Relaxed structures from a DFT study of these cases:
- a single Mo adatom on hydroxylated α-Al2O3(0001), with 15.3 bridging OH per nm²
- a 2-atom Mo cluster on hydroxylated α-Al2O3(0001), with 15.3 bridging OH per nm²
- a 3-atom Mo cluster on hydroxylated α-Al2O3(0001), with 15.3 bridging OH per nm²
- a 4-atom Mo cluster on hydroxylated α-Al2O3(0001), with 15.3 bridging OH per nm²
- a 5-atom Mo cluster on hydroxylated α-Al2O3(0001), with 15.3 bridging OH per nm²
- a 6-atom Mo cluster on hydroxylated α-Al2O3(0001), with 15.3 bridging OH per nm²

They can include metastable forms and reference structures, such as a clean host or a free molecule. Learned potentials proposed many of the starting structures, and made any amorphous part.

A slab (Al49H21Mo3O84, net moment 2 μB), relaxed in r2SCAN+rVV10 with the first 35 atoms held:
157
Lattice="12.5758 0 0 -6.2879 10.891 0 0 0 26" pbc="T T F"
Al 0.001 0 2
Al 8.085 1.556 2
Al 3.594 3.112 2
Al -0.897 4.668 2
Al 7.187 6.224 2
Al 2.696 7.78 2
Al -1.796 9.336 2
O 11.002 0.59 2.137
O 1.299 1.069 2.137
O 3.871 1.453 2.137
O 6.511 2.146 2.137
O 9.383 2.625 2.137
O -0.621 3.009 2.137
O 2.019 3.702 2.137
O 4.892 4.181 2.137
O 7.464 4.565 2.137
O -2.472 5.258 2.137
O 0.401 5.737 2.137
O 2.972 6.121 2.137
O 5.612 6.814 2.137
O -4.091 7.293 2.137
O -1.519 7.677 2.137
O 1.121 8.369 2.137
O 3.994 8.848 2.137
O 6.565 9.233 2.137
O -3.37 9.925 2.137
O -0.498 10.404 2.137
O 2.074 10.788 2.137
Al 5.39 1.038 3.002
Al 0.899 2.594 3.002
Al 8.984 4.149 3.002
Al 4.492 5.705 3.002
Al 0.001 7.261 3.002
Al -4.49 8.817 3.002
Al 3.594 10.373 3.002
Al 2.695 0.517 3.278
Al 10.779 2.075 3.281
Al 6.292 3.632 3.279
Al 1.795 5.189 3.279
Al -2.694 6.742 3.282
Al 5.391 8.299 3.283
Al 0.9 9.854 3.282
O 4.275 0.065 4.283
O 6.788 0.558 4.28
O 9.6 0.932 4.282
O -0.217 1.621 4.277
O 2.296 2.116 4.274
O 5.106 2.489 4.275
O 7.869 3.176 4.281
O 10.38 3.67 4.275
O 0.614 4.044 4.279
O 3.378 4.737 4.276
O 5.89 5.226 4.278
O 8.7 5.599 4.278
O -1.115 6.292 4.278
O 1.401 6.784 4.28
O 4.206 7.156 4.284
O 6.971 7.842 4.282
O -3.093 8.338 4.28
O -0.283 8.714 4.282
O 2.48 9.402 4.283
O 4.992 9.894 4.283
O -4.774 10.265 4.278
Al 0.003 0 5.147
Al 3.593 3.113 5.123
Al 8.09 1.554 5.153
Al -0.904 4.668 5.153
Al 7.191 6.218 5.155
Al 2.693 7.783 5.159
Al -1.795 9.331 5.157
Al 5.394 1.035 5.609
Al 0.887 2.6 5.607
Al 8.986 4.147 5.617
Al 4.493 5.713 5.606
Al -0.006 7.267 5.614
Al -4.495 8.805 5.612
Al 3.594 10.374 5.622
O 1.111 0.958 6.445
O 8.361 0.12 6.469
O 11.19 0.48 6.484
O 3.865 1.673 6.454
O 6.696 2.035 6.46
O 9.202 2.517 6.473
O -0.631 3.228 6.457
O 2.217 3.611 6.456
O 4.711 4.078 6.461
O 7.463 4.786 6.462
O -2.285 5.141 6.466
O 0.209 5.631 6.451
O 2.974 6.337 6.477
O 5.799 6.697 6.466
O 8.302 7.181 6.469
O -1.523 7.905 6.468
O 1.307 8.259 6.469
O 3.808 8.739 6.475
O 6.563 9.448 6.463
O -3.189 9.809 6.471
O -0.693 10.303 6.479
Al 2.68 0.5 7.356
Al 10.782 2.076 7.418
Al 6.308 3.628 7.392
Al 1.771 5.21 7.375
Al -2.685 6.733 7.399
Al 5.394 8.281 7.399
Al 0.898 9.853 7.402
Al 8.064 1.575 7.723
Al 3.608 3.133 7.66
Al -0.901 4.674 7.73
Al 7.173 6.236 7.732
Al 2.675 7.804 7.743
Al -1.826 9.358 7.74
Al 6.265 10.874 7.717
O 2.409 2.025 8.542
H 1.501 2.397 8.506
O 0.669 4.213 8.526
O 4.052 0.03 8.638
O 6.92 0.453 8.598
H 4.835 0.612 8.61
O 9.591 1.109 8.595
O -0.376 1.529 8.567
O 5.106 2.641 8.551
O 7.656 3.094 8.618
O -2.026 3.555 8.621
O 6.023 5.107 8.588
H 3.976 5.321 8.563
O 8.712 5.759 8.569
O -1.315 6.2 8.617
O 1.532 6.67 8.579
O 4.214 7.304 8.576
O 6.764 7.753 8.627
O -2.948 8.225 8.612
O -0.285 8.893 8.578
O 2.264 9.322 8.636
O 5.141 9.755 8.615
O -4.765 10.447 8.57
H 8.393 3.726 8.661
O 3.237 4.677 8.659
H -0.562 6.813 8.651
H 7.517 8.366 8.671
H 3.011 9.944 8.681
H 7.251 0.209 9.465
H 9.691 1.397 9.504
H -0.24 1.705 9.507
H 5.289 2.83 9.487
H -1.722 3.407 9.522
H 0.822 4.243 9.499
H 6.278 4.862 9.484
H 8.874 5.966 9.489
H 1.687 6.416 9.496
H 4.383 7.536 9.491
H -2.604 7.957 9.467
H -0.094 9.083 9.496
H 5.507 9.486 9.462
H -4.664 10.72 9.492
Mo 3.015 1.857 10.622
Mo 3.318 4.125 10.839
Mo 1.617 3.055 11.766

A slab (Al49H21Mo3O84), relaxed in r2SCAN+rVV10 with the first 35 atoms held:
157
Lattice="12.5758 0 0 -6.2879 10.891 0 0 0 26" pbc="T T F"
Al 0.001 0 2
Al 8.085 1.556 2
Al 3.594 3.112 2
Al -0.897 4.668 2
Al 7.187 6.224 2
Al 2.696 7.78 2
Al -1.796 9.336 2
O 11.002 0.59 2.137
O 1.299 1.069 2.137
O 3.871 1.453 2.137
O 6.511 2.146 2.137
O 9.383 2.625 2.137
O -0.621 3.009 2.137
O 2.019 3.702 2.137
O 4.892 4.181 2.137
O 7.464 4.565 2.137
O -2.472 5.258 2.137
O 0.401 5.737 2.137
O 2.972 6.121 2.137
O 5.612 6.814 2.137
O -4.091 7.293 2.137
O -1.519 7.677 2.137
O 1.121 8.369 2.137
O 3.994 8.848 2.137
O 6.565 9.233 2.137
O -3.37 9.925 2.137
O -0.498 10.404 2.137
O 2.074 10.788 2.137
Al 5.39 1.038 3.002
Al 0.899 2.594 3.002
Al 8.984 4.149 3.002
Al 4.492 5.705 3.002
Al 0.001 7.261 3.002
Al -4.49 8.817 3.002
Al 3.594 10.373 3.002
Al 2.696 0.519 3.281
Al 10.778 2.075 3.28
Al 6.29 3.631 3.28
Al 1.797 5.189 3.282
Al -2.695 6.742 3.28
Al 5.39 8.298 3.279
Al 0.899 9.854 3.281
O 4.274 0.067 4.283
O 6.787 0.559 4.276
O 9.597 0.933 4.276
O -0.214 1.625 4.284
O 2.296 2.118 4.285
O 5.104 2.486 4.278
O 7.868 3.177 4.277
O 10.385 3.669 4.278
O 0.616 4.044 4.287
O 3.371 4.731 4.285
O 5.889 5.227 4.275
O 8.699 5.599 4.275
O -1.111 6.288 4.281
O 1.399 6.782 4.279
O 4.208 7.156 4.275
O 6.971 7.845 4.278
O -3.092 8.339 4.275
O -0.283 8.711 4.277
O 2.479 9.401 4.28
O 4.992 9.894 4.274
O -4.775 10.271 4.277
Al 3.597 3.11 5.147
Al -0.898 4.668 5.15
Al 6.285 10.889 5.14
Al 8.084 1.554 5.151
Al 7.188 6.221 5.152
Al 2.698 7.781 5.152
Al -1.793 9.332 5.15
Al 5.388 1.036 5.613
Al 0.891 2.594 5.622
Al 8.976 4.15 5.609
Al 4.495 5.71 5.609
Al 0 7.263 5.615
Al -4.493 8.811 5.607
Al 3.59 10.375 5.614
O 8.358 0.122 6.462
O 11.19 0.484 6.459
O 1.118 0.969 6.479
O 3.86 1.679 6.474
O 6.69 2.035 6.463
O 9.193 2.518 6.457
O -0.617 3.232 6.49
O 2.182 3.581 6.511
O 4.707 4.072 6.452
O 7.46 4.79 6.456
O -2.288 5.147 6.454
O 0.22 5.63 6.479
O 2.976 6.354 6.453
O 5.798 6.703 6.463
O 8.299 7.185 6.459
O -1.524 7.898 6.458
O 1.308 8.258 6.467
O 3.812 8.746 6.465
O 6.564 9.454 6.453
O -3.187 9.808 6.461
O -0.685 10.294 6.462
Al 2.702 0.494 7.377
Al 10.758 2.074 7.391
Al 6.3 3.635 7.395
Al 1.819 5.216 7.374
Al -2.701 6.744 7.389
Al 5.394 8.292 7.401
Al 0.9 9.852 7.394
Al 8.052 1.574 7.724
Al 3.602 3.148 7.712
Al -0.951 4.683 7.714
Al 7.167 6.245 7.727
Al 2.683 7.819 7.728
Al -1.814 9.343 7.723
Al 6.285 10.881 7.693
O 6.914 0.446 8.595
H 4.88 0.563 8.615
O 9.583 1.112 8.587
O -0.414 1.518 8.596
O 5.123 2.669 8.569
O 7.662 3.1 8.615
O 10.523 3.549 8.598
H 8.422 3.705 8.649
O 3.169 4.662 8.585
O 6.032 5.118 8.596
O 8.708 5.765 8.556
O -1.33 6.215 8.61
O 1.574 6.676 8.622
H -0.602 6.859 8.634
O 4.217 7.329 8.569
O 6.766 7.765 8.619
O -2.956 8.229 8.593
O -0.274 8.866 8.56
O 2.268 9.333 8.623
O 5.146 9.783 8.593
O -4.755 10.456 8.569
O -2.196 10.881 8.607
O 2.545 1.984 8.72
O 0.577 4.33 8.705
H 3.917 5.279 8.667
H 7.517 8.38 8.666
H 3.008 9.962 8.672
H 3.149 1.598 9.377
H 0.589 4.991 9.416
H 7.254 0.195 9.457
H 11.754 1.286 9.473
H 9.687 1.394 9.505
H 5.262 2.912 9.485
H -1.781 3.341 9.511
H 6.368 4.859 9.457
H 8.897 5.948 9.476
H 1.987 6.408 9.451
H 4.392 7.551 9.484
H -2.64 7.976 9.462
H -0.09 9.062 9.479
H 5.468 9.561 9.472
H -4.671 10.71 9.496
Mo 0.977 2.697 10.129
Mo -0.42 1.706 11.81
Mo 1.188 3.05 12.259

A slab (Al49H21Mo3O84), relaxed in r2SCAN+rVV10 with the first 35 atoms held:
157
Lattice="12.5758 0 0 -6.2879 10.891 0 0 0 26" pbc="T T F"
Al 0.001 0 2
Al 8.085 1.556 2
Al 3.594 3.112 2
Al -0.897 4.668 2
Al 7.187 6.224 2
Al 2.696 7.78 2
Al -1.796 9.336 2
O 11.002 0.59 2.137
O 1.299 1.069 2.137
O 3.871 1.453 2.137
O 6.511 2.146 2.137
O 9.383 2.625 2.137
O -0.621 3.009 2.137
O 2.019 3.702 2.137
O 4.892 4.181 2.137
O 7.464 4.565 2.137
O -2.472 5.258 2.137
O 0.401 5.737 2.137
O 2.972 6.121 2.137
O 5.612 6.814 2.137
O -4.091 7.293 2.137
O -1.519 7.677 2.137
O 1.121 8.369 2.137
O 3.994 8.848 2.137
O 6.565 9.233 2.137
O -3.37 9.925 2.137
O -0.498 10.404 2.137
O 2.074 10.788 2.137
Al 5.39 1.038 3.002
Al 0.899 2.594 3.002
Al 8.984 4.149 3.002
Al 4.492 5.705 3.002
Al 0.001 7.261 3.002
Al -4.49 8.817 3.002
Al 3.594 10.373 3.002
Al 2.695 0.517 3.279
Al 10.779 2.074 3.281
Al 6.292 3.632 3.279
Al 1.796 5.19 3.278
Al -2.695 6.742 3.279
Al 5.39 8.298 3.282
Al 0.9 9.854 3.281
O 4.274 0.066 4.283
O 6.789 0.559 4.278
O 9.6 0.932 4.278
O -0.213 1.622 4.285
O 2.298 2.119 4.281
O 5.106 2.486 4.277
O 7.869 3.176 4.279
O 10.383 3.669 4.275
O 0.617 4.043 4.283
O 3.372 4.733 4.279
O 5.889 5.227 4.277
O 8.697 5.599 4.276
O -1.115 6.29 4.275
O 1.4 6.783 4.277
O 4.206 7.155 4.279
O 6.971 7.845 4.281
O -3.093 8.339 4.275
O -0.283 8.712 4.277
O 2.481 9.401 4.28
O 4.993 9.893 4.279
O -4.775 10.271 4.281
Al 3.597 3.116 5.126
Al -0.903 4.669 5.144
Al -1.795 9.33 5.15
Al 8.09 1.554 5.155
Al 7.188 6.221 5.157
Al 2.696 7.781 5.158
Al 6.286 10.888 5.155
Al 5.399 1.032 5.609
Al 0.891 2.599 5.614
Al 8.977 4.148 5.613
Al 4.496 5.713 5.611
Al -0.002 7.268 5.61
Al -4.498 8.809 5.61
Al 3.593 10.371 5.619
O 4.708 4.069 6.45
O 8.36 0.12 6.462
O 11.192 0.48 6.469
O 1.122 0.979 6.478
O 3.855 1.67 6.461
O 6.694 2.036 6.463
O 9.2 2.518 6.463
O -0.621 3.232 6.471
O 2.196 3.587 6.505
O 7.459 4.789 6.463
O -2.289 5.144 6.456
O 0.209 5.628 6.45
O 2.972 6.337 6.463
O 5.8 6.705 6.466
O 8.301 7.185 6.464
O -1.523 7.9 6.459
O 1.31 8.258 6.461
O 3.813 8.739 6.471
O 6.572 9.464 6.471
O -3.188 9.805 6.461
O -0.686 10.295 6.464
Al 2.693 0.489 7.349
Al 10.773 2.071 7.402
Al 6.311 3.632 7.41
Al 1.778 5.215 7.368
Al -2.695 6.74 7.391
Al 5.398 8.298 7.406
Al 0.905 9.85 7.396
Al 12.555 0.024 7.734
Al 8.061 1.574 7.728
Al 3.627 3.11 7.662
Al -0.93 4.68 7.706
Al 7.167 6.242 7.734
Al 2.682 7.803 7.741
Al -1.813 9.348 7.725
O 4.074 0.012 8.597
O 6.919 0.448 8.59
H 4.863 0.585 8.61
O 9.599 1.096 8.569
O -0.44 1.537 8.633
O 5.133 2.666 8.553
O 7.673 3.099 8.618
O -2.045 3.559 8.606
O 0.617 4.256 8.626
O 3.21 4.652 8.609
O 6.015 5.122 8.584
O 8.711 5.768 8.56
O -1.319 6.206 8.606
O 1.546 6.666 8.574
H -0.572 6.828 8.635
O 4.223 7.315 8.566
O 6.771 7.766 8.628
O -2.949 8.231 8.602
O -0.277 8.879 8.563
O 2.267 9.323 8.627
O 5.147 9.78 8.608
O -4.749 10.493 8.573
H 0.277 2.18 8.715
H 8.426 3.713 8.657
H 3.962 5.279 8.677
H 7.533 8.367 8.664
H 3.012 9.946 8.667
O 2.544 2.063 8.778
H 3.129 1.536 9.353
H 7.228 0.206 9.465
H 9.77 1.331 9.481
H 5.194 2.88 9.495
H -1.694 3.328 9.47
H 0.545 4.741 9.482
H 6.24 4.881 9.488
H 8.887 5.951 9.482
H 1.712 6.441 9.507
H 4.373 7.471 9.5
H -2.605 7.962 9.457
H -0.082 9.05 9.485
H 5.477 9.513 9.468
H -4.598 10.742 9.486
Mo 2.438 3.722 10.425
Mo 1.312 4.938 12.098
Mo 3.267 4.136 12.418

A slab (Al49H21Mo3O84, net moment 2 μB), relaxed in r2SCAN+rVV10 with the first 35 atoms held:
157
Lattice="12.5758 0 0 -6.2879 10.891 0 0 0 26" pbc="T T F"
Al 0.001 0 2
Al 8.085 1.556 2
Al 3.594 3.112 2
Al -0.897 4.668 2
Al 7.187 6.224 2
Al 2.696 7.78 2
Al -1.796 9.336 2
O 11.002 0.59 2.137
O 1.299 1.069 2.137
O 3.871 1.453 2.137
O 6.511 2.146 2.137
O 9.383 2.625 2.137
O -0.621 3.009 2.137
O 2.019 3.702 2.137
O 4.892 4.181 2.137
O 7.464 4.565 2.137
O -2.472 5.258 2.137
O 0.401 5.737 2.137
O 2.972 6.121 2.137
O 5.612 6.814 2.137
O -4.091 7.293 2.137
O -1.519 7.677 2.137
O 1.121 8.369 2.137
O 3.994 8.848 2.137
O 6.565 9.233 2.137
O -3.37 9.925 2.137
O -0.498 10.404 2.137
O 2.074 10.788 2.137
Al 5.39 1.038 3.002
Al 0.899 2.594 3.002
Al 8.984 4.149 3.002
Al 4.492 5.705 3.002
Al 0.001 7.261 3.002
Al -4.49 8.817 3.002
Al 3.594 10.373 3.002
Al 2.696 0.519 3.283
Al 10.78 2.072 3.279
Al 6.288 3.632 3.282
Al 1.8 5.188 3.28
Al -2.696 6.745 3.279
Al 5.39 8.298 3.282
Al 0.899 9.854 3.283
O 4.277 0.067 4.283
O 6.789 0.559 4.282
O 9.598 0.93 4.277
O -0.216 1.621 4.283
O 2.297 2.114 4.28
O 5.109 2.488 4.282
O 7.868 3.176 4.278
O 10.381 3.672 4.275
O 0.614 4.045 4.275
O 3.378 4.731 4.28
O 5.889 5.226 4.275
O 8.699 5.599 4.279
O -1.113 6.292 4.276
O 1.399 6.782 4.278
O 4.208 7.155 4.278
O 6.969 7.847 4.278
O -3.09 8.34 4.279
O -0.285 8.712 4.283
O 2.479 9.398 4.281
O 4.992 9.895 4.279
O -4.775 10.27 4.281
Al 8.088 1.555 5.148
Al -0.899 4.669 5.124
Al 3.598 3.11 5.154
Al 7.18 6.224 5.153
Al 2.7 7.774 5.156
Al -1.798 9.339 5.159
Al -6.287 10.887 5.157
Al 5.39 1.039 5.621
Al 0.902 2.591 5.609
Al 8.971 4.155 5.608
Al 4.495 5.703 5.616
Al 0.002 7.269 5.605
Al -4.497 8.823 5.613
Al 3.589 10.362 5.612
O 9.196 2.514 6.447
O 8.293 7.186 6.449
O 8.359 0.113 6.462
O 11.182 0.474 6.471
O 1.104 0.967 6.477
O 3.869 1.675 6.469
O 6.698 2.036 6.484
O -0.627 3.229 6.455
O 2.204 3.591 6.46
O 4.711 4.073 6.472
O 7.453 4.783 6.457
O -2.274 5.167 6.457
O 0.22 5.633 6.461
O 2.972 6.342 6.462
O 5.799 6.697 6.466
O -1.517 7.892 6.476
O 1.307 8.253 6.466
O 3.811 8.737 6.468
O 6.562 9.46 6.467
O -3.185 9.815 6.468
O -0.683 10.294 6.474
Al 2.694 0.518 7.401
Al 10.765 2.056 7.359
Al 6.29 3.632 7.418
Al 1.816 5.184 7.393
Al -2.721 6.765 7.372
Al 5.4 8.289 7.398
Al 0.902 9.837 7.398
Al 12.547 0.024 7.739
Al 8.061 1.54 7.717
Al 3.572 3.13 7.723
Al -0.882 4.688 7.661
Al 7.183 6.229 7.728
Al 2.682 7.792 7.731
Al -1.818 9.36 7.742
O 10.492 3.585 8.549
H 9.589 3.968 8.503
O 8.754 5.766 8.524
O 6.937 0.419 8.614
O 9.606 1.112 8.569
O -0.442 1.585 8.635
O 2.429 2.008 8.597
H 0.338 2.17 8.614
O 5.098 2.664 8.594
O 7.703 3.083 8.568
O 0.614 4.197 8.552
O 3.165 4.65 8.618
O 6.057 5.111 8.621
O 1.533 6.663 8.588
H -0.513 6.88 8.558
O 4.22 7.315 8.568
O 6.77 7.755 8.615
O -2.961 8.224 8.577
O -0.278 8.859 8.576
O 2.273 9.309 8.626
O 5.137 9.78 8.611
O -4.777 10.449 8.576
O -2.227 10.877 8.635
H 4.808 0.607 8.68
H 3.904 5.28 8.661
O -1.251 6.235 8.657
H 7.524 8.367 8.65
H 3.026 9.922 8.67
H 7.305 0.148 9.459
H 9.71 1.38 9.492
H 2.762 1.762 9.463
H 5.2 2.95 9.502
H 7.853 3.27 9.504
H 0.795 4.385 9.487
H 6.363 4.962 9.52
H 8.907 5.804 9.497
H 1.79 6.417 9.483
H 4.382 7.524 9.488
H -2.811 7.971 9.495
H -0.111 9.095 9.49
H 5.483 9.512 9.465
H -4.588 10.643 9.494
Mo -1.511 3.442 10.644
Mo -1.18 5.706 10.835
Mo 9.674 4.651 11.769

A slab (Al49H21Mo3O84), relaxed in r2SCAN+rVV10 with the first 35 atoms held:
157
Lattice="12.5758 0 0 -6.2879 10.891 0 0 0 26" pbc="T T F"
Al 0.001 0 2
Al 8.085 1.556 2
Al 3.594 3.112 2
Al -0.897 4.668 2
Al 7.187 6.224 2
Al 2.696 7.78 2
Al -1.796 9.336 2
O 11.002 0.59 2.137
O 1.299 1.069 2.137
O 3.871 1.453 2.137
O 6.511 2.146 2.137
O 9.383 2.625 2.137
O -0.621 3.009 2.137
O 2.019 3.702 2.137
O 4.892 4.181 2.137
O 7.464 4.565 2.137
O -2.472 5.258 2.137
O 0.401 5.737 2.137
O 2.972 6.121 2.137
O 5.612 6.814 2.137
O -4.091 7.293 2.137
O -1.519 7.677 2.137
O 1.121 8.369 2.137
O 3.994 8.848 2.137
O 6.565 9.233 2.137
O -3.37 9.925 2.137
O -0.498 10.404 2.137
O 2.074 10.788 2.137
Al 5.39 1.038 3.002
Al 0.899 2.594 3.002
Al 8.984 4.149 3.002
Al 4.492 5.705 3.002
Al 0.001 7.261 3.002
Al -4.49 8.817 3.002
Al 3.594 10.373 3.002
Al 2.695 0.519 3.281
Al 10.78 2.075 3.282
Al 6.29 3.63 3.281
Al 1.796 5.187 3.279
Al -2.696 6.741 3.281
Al 5.392 8.3 3.281
Al 0.899 9.856 3.281
O 4.279 0.064 4.285
O 6.789 0.557 4.282
O 9.598 0.933 4.278
O -0.213 1.623 4.281
O 2.299 2.116 4.276
O 5.107 2.486 4.278
O 7.866 3.175 4.282
O 10.379 3.669 4.276
O 0.614 4.05 4.282
O 3.377 4.736 4.279
O 5.889 5.226 4.275
O 8.697 5.598 4.279
O -1.114 6.29 4.283
O 1.399 6.785 4.282
O 4.205 7.155 4.277
O 6.972 7.847 4.276
O -3.09 8.337 4.279
O -0.283 8.711 4.286
O 2.477 9.401 4.282
O 4.994 9.897 4.278
O -4.771 10.269 4.277
Al 3.598 3.11 5.14
Al 2.698 7.783 5.146
Al 0.007 0.002 5.156
Al 8.087 1.555 5.156
Al -0.907 4.663 5.153
Al 7.186 6.224 5.151
Al -1.8 9.333 5.155
Al 5.39 1.031 5.618
Al 0.894 2.591 5.614
Al 8.971 4.148 5.619
Al 4.498 5.704 5.603
Al -0.007 7.271 5.607
Al -4.492 8.818 5.611
Al 3.601 10.383 5.611
O 5.797 6.713 6.446
O 8.366 0.122 6.461
O 11.191 0.486 6.466
O 1.12 0.965 6.468
O 3.865 1.665 6.467
O 6.69 2.026 6.475
O 9.196 2.52 6.469
O -0.621 3.242 6.461
O 2.211 3.598 6.455
O 4.701 4.065 6.458
O 7.447 4.784 6.466
O -2.289 5.143 6.465
O 0.21 5.654 6.476
O 2.971 6.346 6.471
O 8.292 7.181 6.456
O -1.522 7.892 6.479
O 1.308 8.251 6.486
O 3.82 8.744 6.455
O 6.572 9.465 6.46
O -3.181 9.81 6.467
O -0.674 10.285 6.481
Al 1.784 5.189 7.334
Al 2.697 0.505 7.417
Al 10.784 2.082 7.401
Al 6.288 3.619 7.415
Al -2.73 6.723 7.389
Al 5.419 8.311 7.39
Al 0.921 9.857 7.382
Al -0.018 0.03 7.731
Al 8.064 1.579 7.732
Al 3.577 3.092 7.698
Al -0.913 4.695 7.736
Al 7.144 6.237 7.724
Al 2.742 7.823 7.716
Al -1.814 9.34 7.722
H 4.096 5.217 8.434
O 0.656 4.273 8.544
O 6.935 0.422 8.607
O 9.604 1.106 8.575
O -0.42 1.551 8.623
O 2.429 2.022 8.588
O 5.096 2.662 8.582
O 7.646 3.091 8.627
O -2.03 3.563 8.615
O 3.259 4.708 8.563
O 5.973 5.127 8.552
O 8.672 5.75 8.557
O -1.393 6.193 8.642
O 4.259 7.336 8.552
O 6.774 7.769 8.612
O -2.968 8.224 8.585
H 7.535 8.371 8.646
O -0.266 8.809 8.621
O 2.282 9.326 8.611
O 5.137 9.79 8.591
O -4.768 10.445 8.579
O -2.209 10.853 8.632
H 4.809 0.601 8.682
H 0.338 2.159 8.655
H 8.377 3.729 8.679
O 1.673 6.694 8.715
H -0.807 6.951 8.731
H 3.024 9.952 8.669
H 0.863 7.201 8.865
H 7.313 0.179 9.456
H 9.774 1.348 9.486
H 2.651 1.895 9.516
H 5.223 2.906 9.503
H -1.671 3.31 9.47
H 0.814 4.349 9.509
H 6.038 5.019 9.509
H 8.85 5.925 9.48
H 4.438 7.463 9.492
H -2.722 7.992 9.482
H -0.165 9.201 9.493
H 5.446 9.517 9.458
H -4.605 10.685 9.492
Mo 2.686 5.572 10.463
Mo 2.349 4.377 12.323
Mo 4.11 5.558 12.271

A slab (Al49H21Mo3O84), relaxed in r2SCAN+rVV10 with the first 35 atoms held:
157
Lattice="12.5758 0 0 -6.2879 10.891 0 0 0 26" pbc="T T F"
Al 0.001 0 2
Al 8.085 1.556 2
Al 3.594 3.112 2
Al -0.897 4.668 2
Al 7.187 6.224 2
Al 2.696 7.78 2
Al -1.796 9.336 2
O 11.002 0.59 2.137
O 1.299 1.069 2.137
O 3.871 1.453 2.137
O 6.511 2.146 2.137
O 9.383 2.625 2.137
O -0.621 3.009 2.137
O 2.019 3.702 2.137
O 4.892 4.181 2.137
O 7.464 4.565 2.137
O -2.472 5.258 2.137
O 0.401 5.737 2.137
O 2.972 6.121 2.137
O 5.612 6.814 2.137
O -4.091 7.293 2.137
O -1.519 7.677 2.137
O 1.121 8.369 2.137
O 3.994 8.848 2.137
O 6.565 9.233 2.137
O -3.37 9.925 2.137
O -0.498 10.404 2.137
O 2.074 10.788 2.137
Al 5.39 1.038 3.002
Al 0.899 2.594 3.002
Al 8.984 4.149 3.002
Al 4.492 5.705 3.002
Al 0.001 7.261 3.002
Al -4.49 8.817 3.002
Al 3.594 10.373 3.002
Al 2.696 0.521 3.282
Al 10.78 2.074 3.281
Al 6.288 3.631 3.282
Al 1.798 5.186 3.281
Al -2.695 6.743 3.279
Al 5.389 8.297 3.282
Al 0.9 9.855 3.281
O 4.274 0.066 4.282
O 6.791 0.562 4.278
O 9.601 0.934 4.277
O -0.212 1.619 4.285
O 2.297 2.112 4.282
O 5.106 2.489 4.278
O 7.871 3.179 4.281
O 10.383 3.672 4.275
O 0.615 4.041 4.277
O 3.375 4.731 4.282
O 5.888 5.225 4.275
O 8.699 5.606 4.281
O -1.114 6.292 4.279
O 1.397 6.782 4.275
O 4.206 7.154 4.279
O 6.97 7.846 4.282
O -3.092 8.341 4.282
O -0.286 8.711 4.276
O 2.48 9.403 4.275
O 4.995 9.893 4.279
O -4.775 10.267 4.285
Al -0.894 4.666 5.139
Al -1.793 9.338 5.147
Al 8.091 1.557 5.156
Al 3.595 3.111 5.157
Al 7.177 6.218 5.153
Al 2.694 7.78 5.151
Al 6.284 10.889 5.155
Al 5.397 1.048 5.612
Al 0.899 2.586 5.618
Al 8.978 4.147 5.614
Al 4.48 5.704 5.619
Al 0.007 7.26 5.602
Al -4.498 8.827 5.607
Al 3.593 10.374 5.611
O 1.305 8.268 6.445
O 8.369 0.129 6.46
O 11.191 0.475 6.467
O 1.123 0.949 6.48
O 3.875 1.678 6.462
O 6.699 2.042 6.466
O 9.204 2.521 6.467
O -0.627 3.22 6.466
O 2.199 3.582 6.475
O 4.705 4.076 6.469
O 7.464 4.799 6.46
O -2.28 5.153 6.453
O 0.21 5.62 6.457
O 2.955 6.34 6.466
O 5.796 6.699 6.465
O 8.296 7.21 6.475
O -1.52 7.902 6.47
O 3.801 8.737 6.455
O 6.563 9.448 6.478
O -3.183 9.807 6.487
O -0.671 10.3 6.455
Al -2.707 6.745 7.333
Al 2.718 0.521 7.383
Al 10.781 2.06 7.416
Al 6.293 3.638 7.401
Al 1.797 5.174 7.416
Al 5.355 8.279 7.387
Al 0.928 9.867 7.389
Al 12.559 0.005 7.722
Al 8.066 1.586 7.731
Al 3.573 3.134 7.732
Al -0.914 4.647 7.696
Al 7.172 6.252 7.736
Al 2.653 7.793 7.723
Al -1.75 9.379 7.717
H -0.394 6.772 8.426
O 8.742 5.829 8.542
O 1.481 6.683 8.55
O 6.934 0.454 8.591
O 9.604 1.11 8.578
O -0.413 1.518 8.631
O 2.444 1.978 8.606
O 5.113 2.663 8.575
O 7.665 3.107 8.622
O -2.063 3.578 8.587
O 0.604 4.219 8.583
O 3.155 4.646 8.627
O 6.056 5.12 8.616
O -1.231 6.264 8.558
O 4.182 7.306 8.555
O 6.694 7.751 8.64
O -0.232 8.892 8.552
O 2.283 9.325 8.61
O 5.116 9.78 8.584
H 3.044 9.927 8.646
O -4.757 10.365 8.62
O -2.21 10.88 8.612
H 4.82 0.615 8.671
H 0.318 2.157 8.682
H 8.423 3.715 8.654
H 3.885 5.285 8.68
O -2.814 8.248 8.717
H 7.277 8.512 8.724
H -3.627 8.749 8.872
H 7.243 0.18 9.458
H 9.767 1.348 9.492
H 2.819 1.736 9.457
H 5.282 2.905 9.486
H -1.84 3.451 9.515
H 0.727 4.466 9.504
H 6.419 4.866 9.469
H 8.903 5.901 9.507
H 1.534 6.578 9.508
H 4.36 7.479 9.479
H -0.049 9.023 9.49
H 5.363 9.547 9.48
H -4.656 10.754 9.493
Mo -1.787 7.123 10.461
Mo -0.326 7.073 12.244
Mo -2.097 5.904 12.303
